Relaxed structures: Fm-3m ZrO2(111) on I-42d MgGeAs2(100)

6 cells of ZrO2(111) on 1 of MgGeAs2(100), with [1-21] along [010]; the film is strained by +2.7% and −4.5% in the plane and +1.3% along its normal. The learned potential PET-MAD placed the film on the substrate, for up to three pairs of terminations. DFT then relaxed up to 6 Å on each side of the interface, with the rest of the substrate held and the rest of the film rigid, and the same atoms of each slab alone.

The strained slab of Fm-3m ZrO2(111) alone (84 O and 42 Zr atoms), relaxed in r2SCAN+rVV10:
126
Lattice="5.9442 0 0 0 11.0707 0 0 0 33.6" pbc="T T F"
O 2.468 0.368 7.114
O 5.438 2.222 7.114
O 2.466 4.064 7.115
O 5.439 5.908 7.113
O 2.464 7.75 7.114
O 5.439 9.605 7.114
Zr 4.375 0.372 7.933
Zr 1.401 2.234 7.938
Zr 4.375 4.064 7.934
Zr 1.403 5.923 7.933
Zr 4.372 7.753 7.938
Zr 1.403 9.614 7.933
O 0.482 0.378 8.687
O 3.45 2.22 8.685
O 0.48 4.064 8.688
O 3.453 5.911 8.687
O 0.476 7.757 8.685
O 3.452 9.598 8.687
O 4.318 0.375 10.094
O 1.346 2.224 10.098
O 4.318 4.065 10.095
O 1.347 5.913 10.094
O 4.318 7.755 10.097
O 1.346 9.603 10.094
Zr 0.374 0.378 10.855
Zr 3.347 2.219 10.853
Zr 0.374 4.069 10.856
Zr 3.346 5.909 10.855
Zr 0.375 7.759 10.854
Zr 3.346 9.6 10.855
O 2.364 0.376 11.61
O 5.336 2.221 11.61
O 2.364 4.068 11.611
O 5.336 5.911 11.61
O 2.363 7.758 11.611
O 5.336 9.602 11.61
O 0.268 0.377 13.077
O 3.24 2.222 13.077
O 0.268 4.067 13.077
O 3.24 5.912 13.077
O 0.268 7.757 13.077
O 3.24 9.602 13.077
Zr 2.273 0.378 13.831
Zr 5.245 2.224 13.831
Zr 2.273 4.069 13.831
Zr 5.245 5.914 13.831
Zr 2.273 7.759 13.831
Zr 5.245 9.604 13.831
O 4.276 0.377 14.584
O 1.304 2.222 14.584
O 4.276 4.067 14.584
O 1.304 5.912 14.584
O 4.276 7.757 14.584
O 1.304 9.602 14.584
O 2.249 0.377 16.05
O 5.222 2.222 16.05
O 2.249 4.067 16.05
O 5.222 5.912 16.05
O 2.249 7.757 16.05
O 5.222 9.602 16.05
Zr 4.255 0.378 16.804
Zr 1.282 2.224 16.804
Zr 4.255 4.069 16.804
Zr 1.282 5.914 16.804
Zr 4.255 7.759 16.804
Zr 1.282 9.604 16.804
O 0.313 0.377 17.556
O 3.286 2.222 17.556
O 0.313 4.067 17.556
O 3.286 5.912 17.556
O 0.313 7.757 17.556
O 3.286 9.602 17.556
O 4.231 0.377 19.022
O 1.259 2.222 19.022
O 4.231 4.067 19.022
O 1.259 5.912 19.022
O 4.231 7.757 19.022
O 1.259 9.602 19.022
Zr 0.292 0.378 19.776
Zr 3.264 2.224 19.776
Zr 0.292 4.069 19.776
Zr 3.264 5.914 19.776
Zr 0.292 7.759 19.776
Zr 3.264 9.604 19.776
O 2.295 0.377 20.529
O 5.267 2.222 20.529
O 2.295 4.067 20.529
O 5.267 5.912 20.529
O 2.295 7.757 20.529
O 5.267 9.602 20.529
O 0.206 0.376 21.99
O 3.178 2.221 21.99
O 0.206 4.066 21.99
O 3.178 5.911 21.99
O 0.206 7.756 21.99
O 3.178 9.601 21.99
Zr 2.197 0.377 22.742
Zr 5.169 2.222 22.742
Zr 2.197 4.067 22.742
Zr 5.169 5.912 22.742
Zr 2.197 7.757 22.742
Zr 5.169 9.602 22.742
O 4.195 0.375 23.503
O 1.223 2.22 23.503
O 4.195 4.066 23.503
O 1.223 5.911 23.503
O 4.195 7.756 23.503
O 1.223 9.601 23.503
O 2.091 0.375 24.912
O 5.063 2.22 24.912
O 2.091 4.065 24.912
O 5.063 5.91 24.912
O 2.091 7.756 24.912
O 5.063 9.601 24.912
Zr 4.153 0.371 25.668
Zr 1.181 2.216 25.668
Zr 4.153 4.061 25.668
Zr 1.181 5.906 25.668
Zr 4.153 7.751 25.668
Zr 1.181 9.596 25.668
O 0.108 0.377 26.498
O 3.08 2.222 26.498
O 0.108 4.067 26.498
O 3.08 5.913 26.498
O 0.108 7.758 26.498
O 3.08 9.603 26.498

The interface (32 As, 16 Ge, 16 Mg, 84 O and 42 Zr atoms), relaxed in r2SCAN+rVV10:
190
Lattice="5.9442 0 0 0 11.0707 0 0 0 60.48" pbc="T T F"
Ge 5.195 6.564 7.888
As 1.996 1.575 9.416
As 5.16 4.82 9.488
As 0.971 6.608 9.658
As 4.222 9.341 9.669
Mg 0.305 10.849 9.679
Ge 2.981 0.026 10.998
Mg 0.186 2.727 10.957
Mg 3.047 5.483 10.985
Ge 5.836 8.231 11.18
As 1.452 9.689 12.377
As 4.361 1.4 12.51
As 4.523 6.864 12.645
As 1.506 4.16 12.688
Mg 0 0 14.046
Ge 2.972 2.768 14.046
Ge 0 5.535 14.046
Mg 2.972 8.303 14.046
As 4.458 4.152 15.386
As 1.633 1.384 15.532
As 1.339 6.919 15.532
As 4.458 9.687 15.679
Ge 2.972 0 17.018
Mg 0 2.768 17.018
Mg 2.972 5.535 17.018
Ge 0 8.303 17.018
As 1.486 9.687 18.358
As 4.311 1.384 18.505
As 4.605 6.919 18.505
As 1.486 4.152 18.651
Mg 0 0 19.991
Ge 2.972 2.768 19.991
Ge 0 5.535 19.991
Mg 2.972 8.303 19.991
As 4.458 4.152 21.33
As 1.633 1.384 21.477
As 1.339 6.919 21.477
As 4.458 9.687 21.623
Ge 2.972 0 22.963
Mg 0 2.768 22.963
Mg 2.972 5.535 22.963
Ge 0 8.303 22.963
As 1.486 9.687 24.302
As 4.311 1.384 24.449
As 4.605 6.919 24.449
As 1.486 4.152 24.596
Mg 0 0 25.935
Ge 2.972 2.768 25.935
Ge 0 5.535 25.935
Mg 2.972 8.303 25.935
As 4.463 4.161 27.345
As 1.619 1.452 27.378
As 4.553 9.516 27.44
As 1.363 6.879 27.493
Ge 3.005 10.975 28.568
Mg 0.124 2.832 29.02
Ge 0.016 8.265 29.021
Mg 3.048 5.636 29.101
As 1.291 10.071 30.07
As 4.585 0.836 30.212
As 4.599 7.093 30.697
As 1.589 4.194 30.911
Ge 2.974 2.373 31.018
Mg 3.521 9.459 31.16
O 3.283 2.193 32.824
O 3.222 9.987 33.05
O 0.143 8.499 33.167
O 0.054 0.826 33.285
O 3 6.445 33.278
O 5.707 4.687 33.392
Zr 5.014 6.698 33.518
Zr 1.828 4.788 33.942
Zr 1.994 0.922 34.049
Zr 5.01 2.734 34.027
Zr 2.04 8.293 34.097
Zr 5.06 10.18 34.063
O 1.162 2.785 34.515
O 3.627 4.129 34.741
O 0.948 6.55 34.657
O 3.958 0.877 34.838
O 4.076 8.279 34.769
O 1.243 10.143 34.787
O 5.054 2.719 36.13
O 4.855 6.317 36.129
O 1.853 0.971 36.211
O 1.776 4.66 36.198
O 1.92 8.235 36.204
O 4.987 10.135 36.159
Zr 3.889 4.588 36.838
Zr 3.931 0.885 36.949
Zr 3.925 8.173 36.92
Zr 0.97 2.787 36.991
Zr 0.865 6.403 36.953
Zr 0.965 10.146 36.971
O 2.993 2.747 37.647
O 2.976 10.126 37.646
O 5.89 0.887 37.74
O 5.845 4.569 37.743
O 2.919 6.415 37.686
O 5.882 8.265 37.685
O 3.804 0.888 39.156
O 0.832 2.733 39.156
O 3.804 4.578 39.156
O 0.832 6.423 39.156
O 3.804 8.268 39.156
O 0.832 10.114 39.156
Zr 5.809 0.89 39.911
Zr 2.837 2.735 39.911
Zr 5.809 4.58 39.911
Zr 2.837 6.425 39.911
Zr 5.809 8.27 39.911
Zr 2.837 10.115 39.911
O 1.868 0.888 40.663
O 4.84 2.733 40.663
O 1.868 4.578 40.663
O 4.84 6.423 40.663
O 1.868 8.268 40.663
O 4.84 10.113 40.663
O 5.786 0.888 42.129
O 2.814 2.733 42.129
O 5.786 4.578 42.129
O 2.814 6.423 42.129
O 5.786 8.268 42.129
O 2.814 10.114 42.129
Zr 1.847 0.89 42.883
Zr 4.819 2.735 42.883
Zr 1.847 4.58 42.883
Zr 4.819 6.425 42.883
Zr 1.847 8.27 42.883
Zr 4.819 10.115 42.883
O 3.85 0.888 43.636
O 0.878 2.733 43.636
O 3.85 4.578 43.636
O 0.878 6.423 43.636
O 3.85 8.268 43.636
O 0.878 10.113 43.636
O 1.823 0.888 45.101
O 4.795 2.733 45.101
O 1.823 4.578 45.101
O 4.795 6.423 45.101
O 1.823 8.268 45.101
O 4.795 10.114 45.101
Zr 3.828 0.89 45.856
Zr 0.856 2.735 45.856
Zr 3.828 4.58 45.856
Zr 0.856 6.425 45.856
Zr 3.828 8.27 45.856
Zr 0.856 10.115 45.856
O 5.831 0.888 46.608
O 2.859 2.733 46.608
O 5.831 4.578 46.608
O 2.859 6.423 46.608
O 5.831 8.268 46.608
O 2.859 10.113 46.608
O 3.742 0.887 48.069
O 0.77 2.732 48.069
O 3.742 4.577 48.069
O 0.77 6.422 48.069
O 3.742 8.267 48.069
O 0.77 10.112 48.069
Zr 5.733 0.888 48.821
Zr 2.761 2.733 48.821
Zr 5.733 4.578 48.821
Zr 2.761 6.423 48.821
Zr 5.733 8.268 48.821
Zr 2.761 10.114 48.821
O 1.787 0.886 49.582
O 4.759 2.732 49.582
O 1.787 4.577 49.582
O 4.759 6.422 49.582
O 1.787 8.267 49.582
O 4.759 10.112 49.582
O 5.628 0.886 50.992
O 2.655 2.731 50.992
O 5.628 4.576 50.992
O 2.655 6.422 50.992
O 5.628 8.267 50.992
O 2.655 10.112 50.992
Zr 1.745 0.882 51.747
Zr 4.717 2.727 51.747
Zr 1.745 4.572 51.747
Zr 4.717 6.417 51.747
Zr 1.745 8.262 51.747
Zr 4.717 10.107 51.747
O 3.644 0.888 52.578
O 0.672 2.733 52.578
O 3.644 4.579 52.578
O 0.672 6.424 52.578
O 3.644 8.269 52.578
O 0.672 10.114 52.578
